Relaxed crystal structures

Tm5AsS5 (C2/m), relaxed in r2SCAN:
{"group": "C2/m", "cell": {"a": 12.235, "b": 5.462, "c": 7.74, "beta": 108.38}, "sites": [["Tm", "2a", 0, 0, 0], ["Tm", "4i", 0.3341, 0, 0.6612], ["Tm", "4i", 0.3384, 0, 0.1764], ["As", "2b", 0, 0.5, 0], ["S", "2d", 0, 0.5, 0.5], ["S", "4i", 0.1689, 0, 0.3324], ["S", "4i", 0.1716, 0, 0.8401]]}

TmAsS (Pnma), relaxed in r2SCAN:
{"group": "Pnma", "cell": {"a": 16.724, "b": 3.766, "c": 3.789}, "sites": [["Tm", "4c", 0.1457, 0.25, 0.7371], ["As", "4c", 0.0009, 0.25, 0.223], ["S", "4c", 0.3126, 0.25, 0.7393]]}

Tm5S7 (C2/m), relaxed in r2SCAN:
{"group": "C2/m", "cell": {"a": 12.597, "b": 3.735, "c": 11.43, "beta": 104.54}, "sites": [["Tm", "2a", 0, 0, 0], ["Tm", "4i", 0.2998, 0, 0.1871], ["Tm", "4i", 0.1117, 0, 0.4215], ["S", "4i", 0.9588, 0, 0.2149], ["S", "4i", 0.3412, 0, 0.9485], ["S", "4i", 0.259, 0, 0.6467], ["S", "2d", 0, 0.5, 0.5]]}

Tm7S9 (R-3), relaxed in r2SCAN:
{"group": "R-3", "cell": {"a": 6.654, "c": 28.097}, "sites": [["Tm", "3a", 0, 0, 0], ["Tm", "18f", 0.661, -0.0002, 0.1092], ["S", "18f", 0.3262, 0.0002, 0.057], ["S", "6c", 0, 0, 0.1662], ["S", "3b", 0, 0, 0.5]]}

TmS (Fm-3m), relaxed in r2SCAN:
{"group": "Fm-3m", "cell": {"a": 5.405}, "sites": [["Tm", "4a", 0, 0, 0], ["S", "4b", 0.5, 0.5, 0.5]]}

Tm11S15 (C2/m), relaxed in r2SCAN:
{"group": "C2/m", "cell": {"a": 6.679, "b": 11.558, "c": 15.78, "beta": 98.02}, "sites": [["Tm", "2a", 0, 0, 0], ["Tm", "4g", 0, 0.3306, 0], ["Tm", "4i", 0.4023, 0, 0.1999], ["Tm", "4i", 0.805, 0, 0.3969], ["Tm", "8j", 0.7964, 0.3307, 0.3969], ["S", "4i", 0.6883, 0, 0.0968], ["S", "8j", 0.7035, 0.3382, 0.0965], ["S", "4i", 0.1099, 0, 0.3034], ["S", "8j", 0.0975, 0.3373, 0.3035], ["S", "2d", 0, 0.5, 0.5], ["S", "4h", 0, 0.1667, 0.5]]}

Tm19S24 (C2/m), relaxed in r2SCAN:
{"group": "C2/m", "cell": {"a": 6.655, "b": 11.522, "c": 25.049, "beta": 95.03}, "sites": [["Tm", "2a", 0, 0, 0], ["Tm", "4g", 0, 0.3307, 0], ["Tm", "4i", 0.3776, 0, 0.1254], ["Tm", "4i", 0.7541, 0, 0.2496], ["Tm", "8j", 0.7487, 0.3316, 0.2497], ["Tm", "4i", 0.1316, 0, 0.3761], ["Tm", "8j", 0.1224, 0.336, 0.376], ["Tm", "4h", 0, 0.1669, 0.5], ["S", "4i", 0.6769, 0, 0.0608], ["S", "8j", 0.6914, 0.338, 0.0607], ["S", "4i", 0.0719, 0, 0.1906], ["S", "8j", 0.0606, 0.3369, 0.1905], ["S", "4i", 0.4381, 0, 0.3121], ["S", "8j", 0.4383, 0.3334, 0.3141], ["S", "4i", 0.814, 0, 0.4381], ["S", "8j", 0.8121, 0.3326, 0.4381]]}

Tm2AsS (R-3m), relaxed in r2SCAN:
{"group": "R-3m", "cell": {"a": 3.947, "c": 19.182}, "sites": [["As", "3a", 0, 0, 0], ["S", "3b", 0, 0, 0.5], ["Tm", "6c", 0, 0, 0.2497]]}

Tm10AsS11 (C2/m), relaxed in r2SCAN:
{"group": "C2/m", "cell": {"a": 6.699, "b": 11.586, "c": 25.19, "beta": 95.02}, "sites": [["Tm", "2a", 0, 0, 0], ["Tm", "4g", 0, 0.3305, 0], ["Tm", "4i", 0.3772, 0, 0.1241], ["Tm", "4i", 0.7566, 0, 0.2469], ["Tm", "8j", 0.7458, 0.33, 0.2469], ["Tm", "4i", 0.1253, 0, 0.3725], ["Tm", "8j", 0.1243, 0.3311, 0.3728], ["Tm", "2d", 0, 0.5, 0.5], ["Tm", "4h", 0, 0.1685, 0.5], ["S", "4i", 0.6759, 0, 0.0602], ["S", "8j", 0.6915, 0.3384, 0.0599], ["S", "4i", 0.0732, 0, 0.1888], ["S", "8j", 0.0588, 0.3377, 0.1888], ["S", "4i", 0.4384, 0, 0.3101], ["S", "8j", 0.4365, 0.3336, 0.3102], ["As", "4i", 0.8126, 0, 0.4362], ["S", "8j", 0.812, 0.3338, 0.4362]]}

Tm26S33 (Cm), relaxed in r2SCAN:
{"group": "Cm", "cell": {"a": 6.659, "b": 11.544, "c": 34.359, "beta": 93.72}, "sites": [["Tm", "2a", 0, 0, 0], ["Tm", "4b", 0.0004, 0.3307, 0], ["Tm", "2a", 0.367, 0, 0.0913], ["Tm", "2a", 0.7348, 0, 0.181], ["Tm", "4b", 0.7257, 0.3305, 0.1809], ["Tm", "2a", 0.0874, 0, 0.2749], ["Tm", "4b", 0.0964, 0.3305, 0.2749], ["Tm", "2a", 0.4561, 0, 0.3636], ["Tm", "2a", 0.8275, 0, 0.4535], ["Tm", "4b", 0.8157, 0.3295, 0.4537], ["Tm", "2a", 0.1729, 0, 0.5464], ["Tm", "4b", 0.1887, 0.3349, 0.5463], ["Tm", "2a", 0.5564, 0, 0.6361], ["Tm", "4b", 0.5404, 0.3377, 0.6363], ["Tm", "4b", 0.9094, 0.3333, 0.7254], ["Tm", "2a", 0.2662, 0, 0.818], ["Tm", "4b", 0.2774, 0.3321, 0.8184], ["Tm", "2a", 0.6338, 0, 0.9093], ["S", "2a", 0.6718, 0, 0.044], ["S", "4b", 0.6861, 0.338, 0.0439], ["S", "2a", 0.0558, 0, 0.1382], ["S", "4b", 0.0439, 0.3373, 0.1382], ["S", "2a", 0.4111, 0, 0.228], ["S", "4b", 0.4111, 0.3332, 0.2279], ["S", "2a", 0.7671, 0, 0.3178], ["S", "4b", 0.7778, 0.337, 0.3177], ["S", "2a", 0.147, 0, 0.4112], ["S", "4b", 0.1347, 0.3378, 0.4112], ["S", "2a", 0.4997, 0, 0.5004], ["S", "4b", 0.5024, 0.3325, 0.5003], ["S", "2a", 0.8637, 0, 0.5907], ["S", "4b", 0.865, 0.3338, 0.5913], ["S", "2a", 0.2301, 0, 0.681], ["S", "4b", 0.2265, 0.332, 0.6812], ["S", "2a", 0.5872, 0, 0.7719], ["S", "4b", 0.5922, 0.3316, 0.7717], ["S", "2a", 0.9455, 0, 0.8614], ["S", "4b", 0.9581, 0.3379, 0.8607], ["S", "2a", 0.3285, 0, 0.9556], ["S", "4b", 0.3142, 0.338, 0.9556]]}

Tm11S14 (Cm), relaxed in r2SCAN:
{"group": "Cm", "cell": {"a": 6.659, "b": 11.54, "c": 43.701, "beta": 92.92}, "sites": [["Tm", "2a", 0, 0, 0], ["Tm", "4b", 0, 0.3307, 0], ["Tm", "2a", 0.36, 0, 0.0717], ["Tm", "2a", 0.7214, 0, 0.1423], ["Tm", "4b", 0.7127, 0.3305, 0.1423], ["Tm", "2a", 0.0677, 0, 0.2162], ["Tm", "4b", 0.0766, 0.3304, 0.2162], ["Tm", "2a", 0.4301, 0, 0.2859], ["Tm", "2a", 0.7949, 0, 0.3565], ["Tm", "4b", 0.7833, 0.3296, 0.3567], ["Tm", "2a", 0.1339, 0, 0.4295], ["Tm", "4b", 0.1496, 0.335, 0.4295], ["Tm", "2a", 0.5108, 0, 0.5], ["Tm", "4b", 0.4951, 0.3377, 0.5001], ["Tm", "4b", 0.8576, 0.3333, 0.5702], ["Tm", "2a", 0.2079, 0, 0.643], ["Tm", "4b", 0.219, 0.3322, 0.6432], ["Tm", "2a", 0.5702, 0, 0.7144], ["Tm", "2a", 0.9324, 0, 0.7838], ["Tm", "4b", 0.9235, 0.3305, 0.7838], ["Tm", "2a", 0.2787, 0, 0.8576], ["Tm", "4b", 0.2873, 0.3306, 0.8576], ["Tm", "2a", 0.64, 0, 0.9283], ["S", "2a", 0.6683, 0, 0.0347], ["S", "4b", 0.6829, 0.3381, 0.0346], ["S", "2a", 0.0459, 0, 0.1088], ["S", "4b", 0.0337, 0.3373, 0.1088], ["S", "2a", 0.3946, 0, 0.1793], ["S", "4b", 0.3946, 0.3333, 0.1793], ["S", "2a", 0.7442, 0, 0.2499], ["S", "4b", 0.755, 0.337, 0.2499], ["S", "2a", 0.1176, 0, 0.3233], ["S", "4b", 0.1053, 0.3378, 0.3233], ["S", "2a", 0.4641, 0, 0.3934], ["S", "4b", 0.4666, 0.3325, 0.3933], ["S", "2a", 0.8215, 0, 0.4644], ["S", "4b", 0.8228, 0.3338, 0.4648], ["S", "2a", 0.1816, 0, 0.5353], ["S", "4b", 0.178, 0.3321, 0.5354], ["S", "2a", 0.5319, 0, 0.6067], ["S", "4b", 0.5373, 0.3316, 0.6065], ["S", "2a", 0.8848, 0, 0.6771], ["S", "4b", 0.8964, 0.3376, 0.6764], ["S", "2a", 0.2557, 0, 0.7501], ["S", "4b", 0.2451, 0.3368, 0.7501], ["S", "2a", 0.6055, 0, 0.8207], ["S", "4b", 0.6054, 0.3333, 0.8207], ["S", "2a", 0.9541, 0, 0.8912], ["S", "4b", 0.9663, 0.3373, 0.8912], ["S", "2a", 0.3317, 0, 0.9653], ["S", "4b", 0.3171, 0.3381, 0.9654]]}

Tm11S14 (P-1), relaxed in r2SCAN:
{"group": "P-1", "cell": {"a": 6.615, "b": 6.654, "c": 13.242, "alpha": 80.54, "beta": 80.79, "gamma": 100.17}, "sites": [["Tm", "1b", 0, 0, 0.5], ["Tm", "2i", 0.4391, 0.7222, 0.0734], ["Tm", "2i", 0.8577, 0.428, 0.1437], ["Tm", "2i", 0.2742, 0.1346, 0.215], ["Tm", "2i", 0.1439, 0.5761, 0.3576], ["Tm", "2i", 0.5717, 0.2833, 0.4301], ["S", "2i", 0.215, 0.363, 0.0362], ["S", "2i", 0.6331, 0.082, 0.1062], ["S", "2i", 0.0782, 0.7772, 0.1782], ["S", "2i", 0.4971, 0.4941, 0.2514], ["S", "2i", 0.9261, 0.2151, 0.3227], ["S", "2i", 0.3589, 0.9301, 0.3917], ["S", "2i", 0.786, 0.6433, 0.464]]}

Tm11S14 (C2/m), relaxed in r2SCAN:
{"group": "C2/m", "cell": {"a": 12.632, "b": 3.768, "c": 22.83, "beta": 93.1}, "sites": [["Tm", "4i", 0.7298, 0, 0.0692], ["Tm", "4i", 0.462, 0, 0.1405], ["Tm", "4i", 0.2056, 0, 0.2202], ["Tm", "4i", 0.9734, 0, 0.3222], ["Tm", "4i", 0.2225, 0, 0.4264], ["Tm", "2d", 0, 0.5, 0.5], ["S", "4i", 0.3639, 0, 0.0366], ["S", "4i", 0.1017, 0, 0.1116], ["S", "4i", 0.8335, 0, 0.1804], ["S", "4i", 0.5631, 0, 0.2498], ["S", "4i", 0.3194, 0, 0.3229], ["S", "4i", 0.5787, 0, 0.3924], ["S", "4i", 0.8603, 0, 0.4639]]}
